Relaxed structures: R-3m Ca2PI(10-14) on I-42d CuInSe2(110)

4 cells of Ca2PI(10-14) on 3 of CuInSe2(110), with [1-210] along [1-10]; the film is strained by −2.0% and −4.6% in the plane and +1.7% along its normal. The learned potential PET-MAD placed the film on the substrate, for up to three pairs of terminations. DFT then relaxed up to 6 Å on each side of the interface, with the rest of the substrate held and the rest of the film rigid, and the same atoms of each slab alone.

The interface (48 Ca, 33 Cu, 24 I, 33 In, 24 P and 66 Se atoms), relaxed in r2SCAN+rVV10:
228
Lattice="4.7131 6.689 0 -16.5965 6.689 0 0 0 53.76" pbc="T T F"
Se -14.044 7.616 7.28
Se -6.941 7.616 7.28
Se 0.162 7.616 7.28
Se -9.491 4.078 7.446
Se -2.388 4.078 7.446
Se -11.881 10.767 7.446
Cu -4.436 3.074 8.168
In -16.115 6.515 8.151
In -9.012 6.515 8.151
In -1.908 6.515 8.151
Cu -13.929 9.763 8.168
Cu -6.826 9.763 8.168
Cu -13.288 6.815 9.389
Cu -6.184 6.815 9.389
Cu 0.919 6.815 9.389
Se -5.91 4.343 9.492
Se 1.193 4.343 9.492
Se -8.3 11.032 9.492
In -1.187 3.265 9.593
In -10.681 9.954 9.593
In -3.577 9.954 9.593
Se -1.371 0.689 9.724
Se -10.864 7.378 9.724
Se -3.761 7.378 9.724
Se -14.312 7.451 11.492
Se -7.209 7.451 11.492
Se -0.105 7.451 11.492
In -4.744 3.377 11.616
In 2.359 3.377 11.616
Cu -9.502 6.684 11.599
Cu -2.399 6.684 11.599
Cu 4.705 6.684 11.599
In -7.134 10.066 11.616
Se -9.405 4.273 11.75
Se -2.302 4.273 11.75
Se -11.795 10.962 11.75
Se -1.115 0.937 13.54
Se -10.609 7.626 13.54
Se -3.506 7.626 13.54
Cu -8.298 3.344 13.664
Cu -1.195 3.345 13.664
In -13.045 6.689 13.664
In -5.942 6.689 13.664
In 1.161 6.689 13.664
Cu -10.688 10.034 13.664
Se -6.005 4.08 13.787
Se 1.099 4.08 13.787
Se -8.395 10.769 13.787
Se -9.556 4.08 15.586
Se -2.453 4.08 15.586
Se -11.946 10.769 15.586
In 0 0 15.71
Cu -4.747 3.345 15.71
Cu 2.357 3.344 15.71
In -9.493 6.689 15.71
In -2.39 6.689 15.71
Cu -7.137 10.034 15.71
Se -14.16 7.626 15.833
Se -7.057 7.626 15.833
Se 0.046 7.626 15.833
Se -5.862 4.282 17.632
Se 1.241 4.282 17.632
Se -8.252 10.971 17.632
In -8.298 3.344 17.755
In -1.195 3.345 17.755
Cu -13.045 6.689 17.755
Cu -5.942 6.689 17.755
Cu 1.161 6.689 17.755
In -10.688 10.034 17.755
Se -1.258 0.735 17.879
Se -10.751 7.424 17.879
Se -3.648 7.424 17.879
Se -14.303 7.424 19.677
Se -7.2 7.424 19.677
Se -0.096 7.424 19.677
Cu 0 0 19.801
In -4.747 3.345 19.801
In 2.357 3.344 19.801
Cu -9.493 6.689 19.801
Cu -2.39 6.689 19.801
In -7.137 10.034 19.801
Se -9.414 4.282 19.924
Se -2.311 4.282 19.924
Se -11.804 10.971 19.924
Se -1.115 0.937 21.723
Se -10.609 7.626 21.723
Se -3.506 7.626 21.723
Cu -8.298 3.344 21.847
Cu -1.195 3.345 21.847
In -13.045 6.689 21.847
In -5.942 6.689 21.847
In 1.161 6.689 21.847
Cu -10.688 10.034 21.847
Se -6.005 4.08 21.97
Se 1.099 4.08 21.97
Se -8.395 10.769 21.97
Se -9.712 4.179 23.639
Se -2.444 4.044 23.718
Cu -4.708 3.32 23.836
In -2.336 6.621 23.79
Se -11.878 10.752 23.817
Se -7.199 7.758 23.872
Cu -14.17 9.986 23.879
In -11.87 13.364 23.926
In -9.64 6.788 24.023
Se 0.042 7.634 23.975
Se -14.127 7.579 24.073
Cu -7.303 10.2 24.134
Se -5.877 4.341 25.633
Cu -5.975 6.737 25.561
In -3.544 9.995 25.55
Se 1.3 4.414 25.725
In -1.01 3.34 25.773
Se -3.702 7.423 25.838
Cu 1.169 6.836 25.943
Se -1.263 0.802 26.098
In -10.694 10.047 26.076
Cu -13.084 6.783 26.168
Se -8.226 10.992 26.235
Se -10.768 7.456 26.278
In -4.427 2.901 27.155
Cu -2.163 6.503 27.291
Se -6.854 7.17 27.694
Se -9.201 4.139 27.772
Se -2.341 4.237 27.875
Se -14.555 7.652 27.915
Se -12.11 11.261 27.928
Se -0.082 7.243 27.951
In 2.037 3.554 28.093
In -6.798 9.675 28.205
Cu -0.343 0.387 28.437
Cu -8.565 6.127 28.889
Ca -5.88 6.678 30.352
Ca -3.521 10.003 30.394
P -1.258 0.928 30.523
P 1.132 4.25 30.459
Ca -15.146 8.128 30.618
Ca -12.728 11.596 30.648
I -5.025 3.571 30.726
Ca -1.675 3.7 30.745
I -2.691 6.909 30.803
Ca 0.694 7.082 30.773
P -6.268 9.451 30.755
I -12.004 8.502 30.907
I -9.59 11.785 30.925
Ca -11.194 5.509 31.147
P -8.469 5.98 31.08
Ca -8.918 8.709 31.169
Ca -1.491 1.089 33.404
Ca 0.861 4.426 33.453
P -1.815 3.818 33.725
P 0.539 7.153 33.737
Ca -6.274 9.452 33.654
Ca -8.601 6.085 33.793
P -11.311 5.491 33.94
I -5.398 6.351 33.894
I -14.898 8.029 33.914
P -8.949 8.838 33.949
I -3.058 9.669 33.882
I -12.547 11.372 33.919
Ca -4.525 3.22 34.085
Ca -2.172 6.564 34.09
Ca -11.66 8.243 34.171
Ca -9.303 11.589 34.168
Ca -1.968 3.916 36.717
Ca -11.445 5.588 36.717
Ca 0.388 7.261 36.717
Ca -9.088 8.933 36.717
I -1.107 0.813 36.996
P -4.669 3.32 36.997
I 1.249 4.158 36.996
I -8.227 5.83 36.996
P -2.313 6.664 36.997
P -11.789 8.337 36.997
I -5.871 9.175 36.996
P -9.433 11.681 36.997
Ca -5.014 6.067 37.273
Ca -14.49 7.739 37.273
Ca -2.657 9.412 37.273
Ca -12.134 11.084 37.273
Ca -4.805 3.412 39.854
Ca -2.448 6.757 39.854
Ca -11.925 8.429 39.854
Ca -9.568 11.774 39.854
I -1.587 3.654 40.133
I -11.064 5.326 40.133
P -5.149 6.16 40.134
I 0.77 6.998 40.133
P -14.626 7.833 40.134
I -8.707 8.671 40.133
P -2.792 9.505 40.134
P -12.269 11.177 40.134
Ca -0.73 0.546 40.409
Ca 1.626 3.891 40.409
Ca -7.85 5.563 40.409
Ca -5.494 8.908 40.409
Ca -5.286 6.26 43.001
Ca -14.762 7.932 43.001
Ca -2.929 9.604 43.001
Ca -12.406 11.276 43.001
P -0.863 0.643 43.245
I -4.435 3.16 43.216
P 1.493 3.987 43.245
P -7.983 5.66 43.245
I -2.078 6.505 43.216
I -11.555 8.177 43.216
P -5.627 9.004 43.245
I -9.198 11.522 43.216
Ca -1.215 3.393 43.508
Ca -10.691 5.066 43.508
Ca 1.142 6.738 43.508
Ca -8.335 8.41 43.508
Ca -1.037 0.767 46.092
Ca 1.319 4.111 46.092
Ca -8.157 5.784 46.092
Ca -5.8 9.128 46.092
P -1.386 3.516 46.339
P -10.862 5.188 46.339
P 0.971 6.86 46.339
P -8.506 8.533 46.339
Ca -4.009 2.861 46.455
I -4.915 6.003 46.517
Ca -1.652 6.205 46.455
I -14.391 7.675 46.517
Ca -11.129 7.878 46.455
I -2.558 9.347 46.517
I -12.035 11.02 46.517
Ca -8.772 11.222 46.455

The strained slab of R-3m Ca2PI(10-14) alone (48 Ca, 24 I and 24 P atoms), relaxed in r2SCAN+rVV10:
96
Lattice="4.7131 6.689 0 -16.5965 6.689 0 0 0 30.24" pbc="T T F"
I -4.913 3.497 7.131
I -2.557 6.841 7.129
I -12.033 8.514 7.127
I -9.676 11.858 7.136
Ca -5.807 6.63 7.216
Ca -15.284 8.302 7.217
Ca -3.45 9.974 7.217
Ca -12.927 11.646 7.217
P -1.317 0.963 7.344
P 1.04 4.308 7.344
P -8.436 5.979 7.345
P -6.08 9.324 7.344
Ca -1.665 3.71 7.591
Ca -11.141 5.383 7.592
Ca 0.692 7.055 7.591
Ca -8.785 8.727 7.592
Ca -1.495 1.087 10.172
Ca 0.861 4.432 10.171
Ca -8.615 6.104 10.172
Ca -6.259 9.448 10.171
P -1.843 3.834 10.435
P -11.319 5.506 10.435
P 0.514 7.178 10.435
P -8.963 8.85 10.435
I -5.383 6.329 10.459
I -14.86 8.002 10.459
I -3.027 9.673 10.459
I -12.504 11.346 10.459
Ca -4.534 3.227 10.7
Ca -2.177 6.571 10.701
Ca -11.653 8.244 10.701
Ca -9.297 11.588 10.7
Ca -1.973 3.921 13.281
Ca -11.45 5.593 13.281
Ca 0.384 7.265 13.281
Ca -9.093 8.938 13.281
I -1.112 0.818 13.56
P -4.674 3.324 13.561
I 1.245 4.162 13.56
I -8.232 5.835 13.56
P -2.317 6.669 13.561
P -11.794 8.341 13.561
I -5.875 9.179 13.56
P -9.437 11.686 13.561
Ca -5.019 6.072 13.836
Ca -14.495 7.744 13.836
Ca -2.662 9.416 13.836
Ca -12.139 11.089 13.836
Ca -4.809 3.417 16.417
Ca -2.453 6.761 16.417
Ca -11.929 8.434 16.417
Ca -9.573 11.778 16.417
I -1.592 3.658 16.696
I -11.068 5.331 16.696
P -5.154 6.165 16.697
I 0.765 7.003 16.696
P -14.63 7.837 16.697
I -8.712 8.675 16.696
P -2.797 9.509 16.697
P -12.274 11.182 16.697
Ca -0.735 0.551 16.973
Ca 1.621 3.896 16.973
Ca -7.855 5.568 16.973
Ca -5.498 8.912 16.973
Ca -5.291 6.264 19.564
Ca -14.767 7.936 19.564
Ca -2.934 9.609 19.564
Ca -12.411 11.281 19.564
P -0.868 0.647 19.808
I -4.44 3.165 19.78
P 1.488 3.992 19.808
P -7.988 5.664 19.808
I -2.083 6.51 19.78
I -11.56 8.182 19.78
P -5.632 9.009 19.808
I -9.203 11.526 19.78
Ca -1.219 3.398 20.071
Ca -10.696 5.07 20.071
Ca 1.137 6.743 20.071
Ca -8.339 8.415 20.071
Ca -1.042 0.771 22.656
Ca 1.315 4.116 22.656
Ca -8.162 5.788 22.656
Ca -5.805 9.133 22.656
P -1.391 3.52 22.902
P -10.867 5.193 22.902
P 0.966 6.865 22.902
P -8.511 8.537 22.902
Ca -4.013 2.866 23.018
Ca -1.657 6.21 23.018
Ca -11.133 7.882 23.018
Ca -8.777 11.227 23.018
I -4.92 6.007 23.081
I -14.396 7.68 23.081
I -2.563 9.352 23.081
I -12.04 11.024 23.081
